Relaxed structures from a DFT study of OH adsorbed on hydroxylated wurtzite ZnO(10-10), with 3.0 terminal OH, 3.0 bridging OH and 3.0 H2O per nm²

They can include metastable forms and reference structures, such as a clean host or a free molecule. Learned potentials proposed many of the starting structures, and made any amorphous part.

A slab (H33O81Zn64, net moment 1 μB), relaxed in r2SCAN+rVV10 with the first 88 atoms held:
178
Lattice="12.9027 0 0 0 10.3924 0 0 0 31" pbc="T T F"
H 1.854 4.167 5.003
H 8.318 4.17 5.008
H 1.847 9.373 5
H 8.319 9.37 5.009
H 6.069 4.037 5.57
H 12.515 4.037 5.569
H 6.075 9.238 5.571
H 12.517 9.236 5.568
O 1.286 4.003 5.761
O 5.088 4.026 5.765
O 7.744 4.007 5.762
O 11.533 4.026 5.764
O 1.282 9.206 5.76
O 5.092 9.226 5.764
O 7.747 9.205 5.763
O 11.533 9.224 5.76
H 4.942 3.122 6.176
H 11.389 3.121 6.174
H 4.946 8.321 6.171
H 11.388 8.32 6.169
H 1.544 2.453 6.562
H 7.999 2.456 6.565
H 1.546 7.647 6.561
H 8.002 7.651 6.565
O 4.84 1.925 7.349
O 11.291 1.925 7.347
Zn 1.596 5.087 7.326
Zn 8.048 5.091 7.327
O 4.841 7.121 7.347
O 11.292 7.121 7.347
Zn 1.595 10.286 7.326
Zn 8.048 10.287 7.33
Zn 4.858 0.016 7.388
Zn 11.307 0.016 7.384
O 1.598 1.899 7.387
O 8.049 1.902 7.389
Zn 4.857 5.213 7.388
Zn 11.308 5.212 7.388
O 1.599 7.095 7.386
O 8.051 7.097 7.39
Zn 3.285 2.573 8.286
Zn 6.37 2.577 8.334
Zn 9.738 2.574 8.288
Zn 12.822 2.575 8.333
O 3.223 4.545 8.29
O 9.675 4.546 8.292
Zn 3.287 7.769 8.285
Zn 6.372 7.772 8.333
Zn 9.739 7.77 8.288
Zn 12.823 7.772 8.332
O 3.223 9.742 8.289
O 9.676 9.742 8.292
O 0.008 4.541 8.365
O 6.46 4.542 8.366
O 0.007 9.737 8.365
O 6.46 9.737 8.367
O 3.217 1.942 10.145
O 9.669 1.943 10.146
O 3.217 7.139 10.144
O 9.669 7.139 10.147
O 0 1.941 10.18
O 6.451 1.942 10.181
Zn 0.002 5.164 10.217
Zn 3.221 5.161 10.169
Zn 6.453 5.164 10.218
Zn 9.673 5.161 10.171
O 0 7.138 10.18
O 6.451 7.138 10.181
Zn 0.001 10.359 10.217
Zn 3.221 10.357 10.169
Zn 6.452 10.36 10.218
Zn 9.673 10.357 10.171
Zn 1.617 2.58 11.08
Zn 4.825 2.575 11.082
Zn 8.068 2.58 11.08
Zn 11.278 2.576 11.082
O 1.624 4.546 11.136
O 4.824 4.545 11.131
O 8.075 4.546 11.136
O 11.277 4.545 11.132
Zn 1.617 7.777 11.079
Zn 4.826 7.771 11.081
Zn 8.068 7.777 11.08
Zn 11.279 7.772 11.082
O 1.623 9.742 11.136
O 4.824 9.74 11.131
O 8.075 9.743 11.136
O 11.276 9.74 11.132
O 1.623 1.953 12.946
O 1.603 7.149 12.946
O 8.047 7.163 12.947
O 4.835 1.957 12.961
O 8.036 1.969 12.962
O 11.305 1.961 12.959
Zn 1.623 5.179 12.991
Zn 4.835 5.17 12.992
Zn 8.056 5.194 12.985
Zn 11.291 5.186 12.985
O 4.842 7.146 12.952
O 11.292 7.16 12.953
Zn 1.621 10.378 12.994
Zn 4.826 10.377 12.99
Zn 8.049 10.391 12.99
Zn 11.295 10.377 12.99
Zn 3.22 2.54 13.944
Zn 0.028 2.565 13.92
Zn 6.43 2.575 13.95
Zn 9.671 2.575 13.873
O 0.005 4.541 13.882
O 3.224 4.519 13.905
O 9.667 4.545 13.88
O 6.457 4.551 13.911
Zn 0.002 7.784 13.91
Zn 3.219 7.76 13.883
Zn 6.448 7.776 13.915
Zn 9.667 7.796 13.871
O 3.223 9.731 13.918
O 0.01 9.758 13.909
O 6.443 9.757 13.921
O 9.663 9.765 13.885
O 9.682 1.959 15.723
Zn 9.729 5.187 15.727
Zn 12.846 5.157 15.746
O 3.212 7.108 15.716
O 9.643 7.144 15.699
Zn 6.376 0.018 15.78
Zn 12.832 0.014 15.79
O 3.202 1.889 15.77
O 0.063 1.98 15.782
O 6.399 1.992 15.825
Zn 3.288 5.131 15.763
Zn 6.41 5.162 15.78
O 0.003 7.126 15.759
O 6.458 7.14 15.774
Zn 3.271 10.34 15.796
Zn 9.757 10.382 15.762
Zn 11.302 2.644 16.641
O 11.289 9.692 16.636
O 1.588 4.495 16.657
O 4.861 4.549 16.713
O 8.081 4.478 16.693
O 11.277 4.554 16.664
Zn 1.613 7.657 16.75
Zn 4.821 7.779 16.677
Zn 11.273 7.808 16.659
O 1.601 9.642 16.67
O 4.841 9.685 16.71
O 8.054 9.714 16.653
Zn 8.072 2.468 16.789
Zn 8.073 7.723 16.752
Zn 4.728 2.62 16.9
Zn 1.675 2.433 17.011
H 8.132 5.05 17.507
H 1.632 5.063 17.47
H 1.437 10.205 17.5
H 8.162 10.318 17.467
H 5.084 0.347 17.927
H 4.748 5.715 17.875
H 11.187 5.72 17.865
O 0.898 1.106 18.286
O 8.475 1.291 18.256
O 3.195 2.762 18.339
O 1.939 6.581 18.319
O 4.599 6.612 18.312
O 8.377 6.605 18.292
O 11.046 6.623 18.28
O 5.302 1.207 18.407
O 11.268 1.898 18.488
H 3.616 6.625 18.501
H 10.068 6.636 18.482
H 10.461 1.362 18.606
H 12.105 1.363 18.558
H 3.174 3.633 18.749
H 4.503 1.457 18.907
H 7.82 1.345 18.959
H 1.395 1.244 19.1
H 1.359 6.746 19.067
H 7.815 6.763 19.054

A slab (H33O81Zn64, net moment 1 μB), relaxed in r2SCAN+rVV10 with the first 88 atoms held:
178
Lattice="12.9027 0 0 0 10.3924 0 0 0 31" pbc="T T F"
H 1.854 4.167 5.003
H 8.318 4.17 5.008
H 1.847 9.373 5
H 8.319 9.37 5.009
H 6.069 4.037 5.57
H 12.515 4.037 5.569
H 6.075 9.238 5.571
H 12.517 9.236 5.568
O 1.286 4.003 5.761
O 5.088 4.026 5.765
O 7.744 4.007 5.762
O 11.533 4.026 5.764
O 1.282 9.206 5.76
O 5.092 9.226 5.764
O 7.747 9.205 5.763
O 11.533 9.224 5.76
H 4.942 3.122 6.176
H 11.389 3.121 6.174
H 4.946 8.321 6.171
H 11.388 8.32 6.169
H 1.544 2.453 6.562
H 7.999 2.456 6.565
H 1.546 7.647 6.561
H 8.002 7.651 6.565
O 4.84 1.925 7.349
O 11.291 1.925 7.347
Zn 1.596 5.087 7.326
Zn 8.048 5.091 7.327
O 4.841 7.121 7.347
O 11.292 7.121 7.347
Zn 1.595 10.286 7.326
Zn 8.048 10.287 7.33
Zn 4.858 0.016 7.388
Zn 11.307 0.016 7.384
O 1.598 1.899 7.387
O 8.049 1.902 7.389
Zn 4.857 5.213 7.388
Zn 11.308 5.212 7.388
O 1.599 7.095 7.386
O 8.051 7.097 7.39
Zn 3.285 2.573 8.286
Zn 6.37 2.577 8.334
Zn 9.738 2.574 8.288
Zn 12.822 2.575 8.333
O 3.223 4.545 8.29
O 9.675 4.546 8.292
Zn 3.287 7.769 8.285
Zn 6.372 7.772 8.333
Zn 9.739 7.77 8.288
Zn 12.823 7.772 8.332
O 3.223 9.742 8.289
O 9.676 9.742 8.292
O 0.008 4.541 8.365
O 6.46 4.542 8.366
O 0.007 9.737 8.365
O 6.46 9.737 8.367
O 3.217 1.942 10.145
O 9.669 1.943 10.146
O 3.217 7.139 10.144
O 9.669 7.139 10.147
O 0 1.941 10.18
O 6.451 1.942 10.181
Zn 0.002 5.164 10.217
Zn 3.221 5.161 10.169
Zn 6.453 5.164 10.218
Zn 9.673 5.161 10.171
O 0 7.138 10.18
O 6.451 7.138 10.181
Zn 0.001 10.359 10.217
Zn 3.221 10.357 10.169
Zn 6.452 10.36 10.218
Zn 9.673 10.357 10.171
Zn 1.617 2.58 11.08
Zn 4.825 2.575 11.082
Zn 8.068 2.58 11.08
Zn 11.278 2.576 11.082
O 1.624 4.546 11.136
O 4.824 4.545 11.131
O 8.075 4.546 11.136
O 11.277 4.545 11.132
Zn 1.617 7.777 11.079
Zn 4.826 7.771 11.081
Zn 8.068 7.777 11.08
Zn 11.279 7.772 11.082
O 1.623 9.742 11.136
O 4.824 9.74 11.131
O 8.075 9.743 11.136
O 11.276 9.74 11.132
O 1.597 1.949 12.948
O 8.052 1.967 12.949
O 4.834 7.151 12.949
O 4.841 1.95 12.95
O 11.295 1.959 12.951
Zn 1.614 5.177 13.001
Zn 4.825 5.181 12.99
Zn 8.057 5.197 12.989
Zn 11.297 5.188 12.988
O 1.605 7.147 12.951
O 8.042 7.166 12.958
O 11.305 7.161 12.962
Zn 1.611 10.369 12.997
Zn 4.828 10.368 12.989
Zn 8.063 10.391 12.986
Zn 11.298 10.378 12.985
Zn 0.002 2.585 13.919
Zn 3.214 2.575 13.878
Zn 6.446 2.582 13.905
Zn 9.674 2.587 13.872
O 3.227 4.542 13.906
O 6.449 4.56 13.911
O 9.67 4.56 13.89
O 12.899 4.561 13.917
Zn 3.217 7.728 13.927
Zn 6.426 7.778 13.925
Zn 9.674 7.783 13.873
O 3.221 9.707 13.893
O 12.9 9.727 13.902
O 6.458 9.754 13.901
O 9.672 9.754 13.894
Zn 0.019 7.748 13.956
O 3.222 1.909 15.7
O 9.662 1.956 15.711
Zn 9.764 5.195 15.745
O 3.215 7.074 15.748
O 9.664 7.159 15.715
Zn 3.293 10.339 15.745
Zn 9.753 10.383 15.748
O 12.882 1.926 15.767
O 6.46 1.957 15.768
Zn 3.212 5.116 15.821
Zn 0.011 5.166 15.823
Zn 6.356 5.218 15.763
O 0.056 7.161 15.829
O 6.384 7.185 15.789
Zn 6.4 10.373 15.765
Zn 12.823 10.354 15.766
O 8.056 4.527 16.642
O 1.589 9.72 16.641
Zn 1.62 2.526 16.734
Zn 8.073 2.527 16.744
Zn 4.814 2.592 16.669
Zn 11.282 2.635 16.675
O 1.606 4.439 16.659
O 4.833 4.496 16.702
O 11.298 4.538 16.693
Zn 8.039 7.69 16.727
Zn 11.299 7.799 16.708
O 4.861 9.748 16.698
O 8.078 9.7 16.676
O 11.274 9.711 16.714
Zn 1.707 7.697 16.93
Zn 4.722 7.819 16.874
H 1.645 10.307 17.449
H 8.115 5.115 17.457
H 8.119 10.256 17.499
H 4.744 0.525 17.861
H 11.186 0.54 17.899
H 1.371 5.424 17.88
H 5.077 5.562 17.933
H 11.183 5.792 18.035
O 1.934 1.371 18.271
O 4.589 1.42 18.299
O 8.376 1.428 18.295
O 11.036 1.446 18.296
O 8.323 6.568 18.266
O 3.186 7.965 18.349
O 1.107 6.276 18.363
O 5.309 6.42 18.405
O 10.946 6.697 18.353
H 3.602 1.429 18.472
H 10.054 1.458 18.488
H 9.956 6.659 18.501
H 3.201 8.839 18.751
H 7.605 6.622 18.905
H 4.509 6.705 18.886
H 1.367 1.535 19.03
H 1.806 6.486 18.997
H 7.812 1.589 19.056

A slab (H33O81Zn64, net moment 1 μB), relaxed in r2SCAN+rVV10 with the first 88 atoms held:
178
Lattice="12.9027 0 0 0 10.3924 0 0 0 31" pbc="T T F"
H 1.854 4.167 5.003
H 8.318 4.17 5.008
H 1.847 9.373 5
H 8.319 9.37 5.009
H 6.069 4.037 5.57
H 12.515 4.037 5.569
H 6.075 9.238 5.571
H 12.517 9.236 5.568
O 1.286 4.003 5.761
O 5.088 4.026 5.765
O 7.744 4.007 5.762
O 11.533 4.026 5.764
O 1.282 9.206 5.76
O 5.092 9.226 5.764
O 7.747 9.205 5.763
O 11.533 9.224 5.76
H 4.942 3.122 6.176
H 11.389 3.121 6.174
H 4.946 8.321 6.171
H 11.388 8.32 6.169
H 1.544 2.453 6.562
H 7.999 2.456 6.565
H 1.546 7.647 6.561
H 8.002 7.651 6.565
O 4.84 1.925 7.349
O 11.291 1.925 7.347
Zn 1.596 5.087 7.326
Zn 8.048 5.091 7.327
O 4.841 7.121 7.347
O 11.292 7.121 7.347
Zn 1.595 10.286 7.326
Zn 8.048 10.287 7.33
Zn 4.858 0.016 7.388
Zn 11.307 0.016 7.384
O 1.598 1.899 7.387
O 8.049 1.902 7.389
Zn 4.857 5.213 7.388
Zn 11.308 5.212 7.388
O 1.599 7.095 7.386
O 8.051 7.097 7.39
Zn 3.285 2.573 8.286
Zn 6.37 2.577 8.334
Zn 9.738 2.574 8.288
Zn 12.822 2.575 8.333
O 3.223 4.545 8.29
O 9.675 4.546 8.292
Zn 3.287 7.769 8.285
Zn 6.372 7.772 8.333
Zn 9.739 7.77 8.288
Zn 12.823 7.772 8.332
O 3.223 9.742 8.289
O 9.676 9.742 8.292
O 0.008 4.541 8.365
O 6.46 4.542 8.366
O 0.007 9.737 8.365
O 6.46 9.737 8.367
O 3.217 1.942 10.145
O 9.669 1.943 10.146
O 3.217 7.139 10.144
O 9.669 7.139 10.147
O 0 1.941 10.18
O 6.451 1.942 10.181
Zn 0.002 5.164 10.217
Zn 3.221 5.161 10.169
Zn 6.453 5.164 10.218
Zn 9.673 5.161 10.171
O 0 7.138 10.18
O 6.451 7.138 10.181
Zn 0.001 10.359 10.217
Zn 3.221 10.357 10.169
Zn 6.452 10.36 10.218
Zn 9.673 10.357 10.171
Zn 1.617 2.58 11.08
Zn 4.825 2.575 11.082
Zn 8.068 2.58 11.08
Zn 11.278 2.576 11.082
O 1.624 4.546 11.136
O 4.824 4.545 11.131
O 8.075 4.546 11.136
O 11.277 4.545 11.132
Zn 1.617 7.777 11.079
Zn 4.826 7.771 11.081
Zn 8.068 7.777 11.08
Zn 11.279 7.772 11.082
O 1.623 9.742 11.136
O 4.824 9.74 11.131
O 8.075 9.743 11.136
O 11.276 9.74 11.132
O 1.605 1.952 12.948
O 1.599 7.156 12.948
O 4.847 1.957 12.956
O 8.054 1.96 12.952
O 11.299 1.955 12.959
Zn 1.612 5.186 12.992
Zn 4.836 5.179 12.987
Zn 8.057 5.191 12.988
Zn 11.294 5.18 12.987
O 4.839 7.152 12.952
O 8.044 7.159 12.95
O 11.289 7.154 12.953
Zn 1.617 10.374 12.999
Zn 4.829 10.376 12.995
Zn 8.048 10.385 12.99
Zn 11.287 10.374 12.992
Zn 0.01 2.55 13.934
Zn 3.216 2.552 13.896
Zn 6.452 2.579 13.914
Zn 9.677 2.572 13.883
O 0.002 4.525 13.891
O 3.224 4.527 13.886
O 9.666 4.542 13.885
O 6.455 4.556 13.922
Zn 3.214 7.793 13.877
Zn 6.442 7.769 13.917
Zn 9.666 7.782 13.874
Zn 12.9 7.793 13.913
O 6.448 9.747 13.925
O 3.227 9.761 13.92
O 9.657 9.753 13.893
O 12.901 9.765 13.903
O 3.208 1.925 15.737
O 9.683 1.949 15.73
Zn 3.301 5.178 15.733
Zn 9.737 5.165 15.738
O 3.226 7.131 15.698
O 9.636 7.124 15.703
O 12.892 7.115 15.75
O 6.466 1.948 15.778
O 0.044 1.952 15.821
Zn 6.388 5.181 15.79
Zn 12.836 5.162 15.751
O 6.441 7.154 15.789
Zn 3.175 10.337 15.843
Zn 6.358 10.371 15.791
Zn 9.758 10.383 15.761
Zn 12.895 10.35 15.826
O 1.616 4.547 16.632
O 11.29 9.664 16.599
Zn 4.824 2.613 16.679
Zn 11.296 2.601 16.712
O 4.835 4.52 16.706
O 8.066 4.485 16.691
O 11.281 4.517 16.674
Zn 1.614 7.751 16.72
Zn 4.798 7.823 16.69
Zn 11.271 7.784 16.658
O 1.575 9.66 16.662
O 4.805 9.728 16.718
O 8.061 9.698 16.666
Zn 1.647 2.524 16.803
Zn 8.086 2.481 16.777
Zn 8.07 7.7 16.759
H 1.657 5.133 17.446
H 8.122 5.053 17.509
H 8.127 10.273 17.489
H 4.716 5.735 17.911
H 11.185 5.699 17.873
H 4.697 0.575 17.977
O 8.395 1.328 18.286
O 4.664 1.498 18.342
O 1.913 6.589 18.254
O 4.552 6.637 18.307
O 8.37 6.585 18.299
O 11.041 6.604 18.278
H 0.644 10.136 18.292
O 11.071 1.801 18.502
H 3.559 6.642 18.469
H 10.065 6.617 18.488
H 10.149 1.46 18.592
H 3.703 1.681 18.596
O 2.164 2.185 18.619
H 11.75 1.088 18.69
O 0.26 0.295 18.999
H 7.822 1.465 19.045
H 1.36 6.778 19.018
H 0.949 0.993 19.087
H 7.817 6.748 19.068
H 2.081 2.967 19.172
